Relaxed crystal structures

AlTaO4 (Pnc2), relaxed in r2SCAN:
{"group": "Pnc2", "cell": {"a": 4.836, "b": 4.583, "c": 5.467}, "sites": [["Ta", "2a", 0, 0, 0.18], ["Al", "2b", 0.5, 0, 0.8319], ["O", "4c", 0.1798, 0.2834, 0.3761], ["O", "4c", 0.3285, 0.7343, 0.6029]]}

ReO2 (Pbcn), no spin, relaxed in r2SCAN:
{"group": "Pbcn", "cell": {"a": 4.84, "b": 5.634, "c": 4.558}, "sites": [["Re", "4c", 0, 0.1071, 0.25], ["O", "8d", 0.2411, 0.3597, 0.4084]]}

HfTiO4 (P21), relaxed in r2SCAN:
{"group": "P2_1", "cell": {"a": 5.107, "b": 4.957, "c": 4.849, "beta": 89.91}, "sites": [["Hf", "2a", 0.0337, 0.25, 0.2644], ["Ti", "2a", 0.5286, 0.2354, 0.725], ["O", "2a", 0.3747, 0.123, 0.0456], ["O", "2a", 0.8674, 0.1361, 0.9036], ["O", "2a", 0.2426, -0.0064, 0.53], ["O", "2a", 0.7217, -0.0091, 0.4468]]}
